Relaxed structures: P21/c As2S3(010) on R-3m Sb2Te3(0001)

2 cells of As2S3(010) on 6 of Sb2Te3(0001), with [100] along [1-210]; the film is strained by +0.6% and −3.1% in the plane and +1.3% along its normal. The learned potential PET-MAD placed the film on the substrate, for up to three pairs of terminations. DFT then relaxed up to 6 Å on each side of the interface, with the rest of the substrate held and the rest of the film rigid, and the same atoms of each slab alone.

The interface (32 As, 48 S, 36 Sb and 54 Te atoms), relaxed in r2SCAN+rVV10:
170
Lattice="4.2821 0 0 0 22.2503 0 0 0 64" pbc="T T F"
Te 0.005 0 7.745
Te 2.146 3.709 7.745
Te 0.005 7.417 7.745
Te 2.146 11.125 7.745
Te 0.005 14.834 7.745
Te 2.146 18.542 7.745
Sb 2.145 1.239 9.436
Sb 0.004 4.948 9.436
Sb 2.145 8.656 9.436
Sb 0.004 12.364 9.436
Sb 2.145 16.073 9.436
Sb 0.004 19.781 9.436
Te 0.002 2.474 11.408
Te 2.143 6.183 11.408
Te 0.002 9.891 11.408
Te 2.143 13.6 11.408
Te 0.002 17.308 11.408
Te 2.143 21.016 11.408
Sb 0 0 13.376
Sb 2.141 3.708 13.376
Sb 0 7.417 13.376
Sb 2.141 11.125 13.376
Sb 0 14.834 13.376
Sb 2.141 18.542 13.376
Te 2.141 1.236 15.077
Te 0 4.944 15.077
Te 2.141 8.653 15.077
Te 0 12.361 15.077
Te 2.141 16.07 15.077
Te 0 19.778 15.077
Te 0 2.472 18.106
Te 2.141 6.181 18.106
Te 0 9.889 18.106
Te 2.141 13.597 18.106
Te 0 17.306 18.106
Te 2.141 21.014 18.106
Sb 0 0 19.807
Sb 2.141 3.708 19.807
Sb 0 7.417 19.807
Sb 2.141 11.125 19.807
Sb 0 14.834 19.807
Sb 2.141 18.542 19.807
Te 2.141 1.236 21.781
Te 0 4.944 21.781
Te 2.141 8.653 21.781
Te 0 12.361 21.781
Te 2.141 16.07 21.781
Te 0 19.778 21.781
Sb 0 2.472 23.755
Sb 2.141 6.181 23.755
Sb 0 9.889 23.755
Sb 2.141 13.597 23.755
Sb 0 17.306 23.755
Sb 2.141 21.014 23.755
Te 0 0 25.456
Te 2.141 3.708 25.456
Te 0 7.417 25.456
Te 2.141 11.125 25.456
Te 0 14.834 25.456
Te 2.141 18.542 25.456
Te 2.141 1.236 28.485
Te 0 4.944 28.485
Te 2.141 8.653 28.485
Te 0 12.361 28.485
Te 2.141 16.07 28.485
Te 0 19.778 28.485
Sb 0 2.472 30.186
Sb 2.141 6.181 30.186
Sb 0 9.889 30.186
Sb 2.141 13.597 30.186
Sb 0 17.306 30.186
Sb 2.141 21.014 30.186
Te 2.135 18.542 32.139
Te 4.279 0.017 32.18
Te 2.13 3.712 32.206
Te 0.002 7.41 32.164
Te 2.143 11.146 32.152
Te 0.007 14.841 32.162
Sb 2.113 8.664 34.111
Sb 4.279 12.377 34.148
Sb 2.136 16.043 34.146
Sb 0.025 19.753 34.098
Sb 2.135 1.248 34.199
Sb 0.003 4.934 34.177
Te 2.121 6.256 35.842
Te 4.28 9.9 35.814
Te 2.142 13.621 35.847
Te 0.015 17.309 35.823
Te 2.136 20.954 35.814
Te 4.278 2.489 35.908
S 2.096 11.266 38.742
S 2.137 0.307 38.835
S 2.084 16.062 38.802
S 2.139 4.827 38.961
As 0.646 20.905 39.281
As 0.608 9.666 39.372
As 0.592 17.674 39.399
As 0.644 6.463 39.46
S 4.072 13.68 39.791
S 4.133 2.548 40.02
S 1.964 19.279 40.243
S 1.964 8.096 40.352
As 2.748 12.083 40.764
As 2.768 15.253 40.805
As 2.778 0.943 40.924
As 2.805 4.104 41.001
S 4.271 21.562 41.342
S 4.246 10.507 41.367
S 4.243 16.87 41.44
S 4.272 5.758 41.526
S 0.301 2.184 43.627
S 0.301 13.309 43.627
S 0.296 8.359 43.843
S 0.296 19.484 43.843
As 1.791 3.745 44.353
As 1.791 14.871 44.353
As 1.811 6.826 44.523
As 1.811 17.951 44.523
S 2.634 10.811 44.642
S 2.634 21.936 44.642
S 0.489 5.236 45.49
S 0.489 16.361 45.49
As 3.966 1.269 45.609
As 3.966 12.394 45.609
As 3.924 9.309 45.774
As 3.924 20.434 45.774
S 2.447 2.799 46.283
S 2.447 13.924 46.283
S 2.446 7.737 46.503
S 2.446 18.862 46.503
S 2.348 0.024 48.504
S 2.348 11.149 48.504
S 2.353 4.961 48.714
S 2.353 16.086 48.714
As 0.863 9.58 49.232
As 0.863 20.705 49.232
As 0.831 6.486 49.389
As 0.831 17.612 49.389
S 0.012 2.519 49.518
S 0.012 13.645 49.518
S 2.159 8.07 50.352
S 2.159 19.195 50.352
As 2.986 0.921 50.488
As 2.986 12.046 50.488
As 2.996 4.025 50.653
As 2.996 15.15 50.653
S 0.211 10.512 51.171
S 0.211 21.637 51.171
S 0.2 5.595 51.379
S 0.2 16.72 51.379
S 0.526 2.102 53.484
S 0.526 13.227 53.484
S 0.532 8.426 53.635
S 0.532 19.551 53.635
As 2.019 3.705 54.141
As 2.019 14.831 54.141
As 2.044 6.846 54.223
As 2.044 17.971 54.223
S 2.837 10.809 54.596
S 2.837 21.934 54.596
S 0.694 5.25 55.147
S 0.694 16.375 55.147
As 4.184 1.28 55.501
As 4.184 12.406 55.501
As 4.162 9.241 55.623
As 4.162 20.366 55.623
S 2.68 2.865 56.127
S 2.68 13.99 56.127
S 2.669 7.649 56.243
S 2.669 18.774 56.243

The strained slab of P21/c As2S3(010) alone (32 As and 48 S atoms), relaxed in r2SCAN+rVV10:
80
Lattice="4.2821 0 0 0 22.2503 0 0 0 30.72" pbc="T T F"
S 2.176 0.19 6.626
S 2.176 11.316 6.626
S 2.168 16.067 6.75
S 2.168 4.94 6.75
As 0.703 9.711 7.239
As 0.704 20.836 7.239
As 0.685 6.537 7.374
As 0.685 17.662 7.374
S 4.159 2.569 7.717
S 4.159 13.694 7.717
S 2.014 8.141 8.285
S 2.015 19.267 8.286
As 2.818 0.976 8.652
As 2.843 4.112 8.736
As 2.817 12.101 8.652
As 2.843 15.238 8.736
S 0.033 10.516 9.229
S 0.033 21.64 9.229
S 0.033 5.728 9.389
S 0.033 16.853 9.389
S 0.366 2.245 11.483
S 0.366 13.37 11.483
S 0.361 8.421 11.699
S 0.361 19.546 11.699
As 1.856 3.807 12.209
As 1.856 14.932 12.209
As 1.876 6.887 12.38
As 1.876 18.012 12.38
S 2.698 10.873 12.499
S 2.698 21.998 12.499
S 0.553 5.297 13.347
S 0.553 16.422 13.347
As 4.03 1.33 13.465
As 4.03 12.456 13.465
As 3.988 9.37 13.63
As 3.988 20.496 13.63
S 2.511 2.86 14.14
S 2.511 13.985 14.14
S 2.51 7.799 14.359
S 2.51 18.924 14.359
S 2.412 0.086 16.36
S 2.412 11.211 16.36
S 2.418 5.023 16.57
S 2.418 16.148 16.57
As 0.927 9.642 17.088
As 0.927 20.767 17.088
As 0.895 6.548 17.245
As 0.895 17.673 17.245
S 0.077 2.581 17.374
S 0.077 13.706 17.374
S 2.224 8.132 18.208
S 2.224 19.257 18.208
As 3.05 0.982 18.344
As 3.05 12.107 18.344
As 3.061 4.086 18.509
As 3.061 15.211 18.509
S 0.276 10.573 19.027
S 0.276 21.698 19.027
S 0.264 5.657 19.235
S 0.264 16.782 19.235
S 0.591 2.163 21.34
S 0.591 13.289 21.34
S 0.596 8.487 21.491
S 0.596 19.612 21.491
As 2.084 3.767 21.997
As 2.084 14.892 21.997
As 2.109 6.907 22.079
As 2.109 18.032 22.079
S 2.901 10.87 22.452
S 2.901 21.995 22.452
S 0.758 5.311 23.004
S 0.758 16.437 23.004
As 4.249 1.342 23.357
As 4.249 12.467 23.357
As 4.226 9.303 23.48
As 4.226 20.428 23.48
S 2.745 2.927 23.983
S 2.745 14.052 23.983
S 2.733 7.71 24.099
S 2.733 18.835 24.099
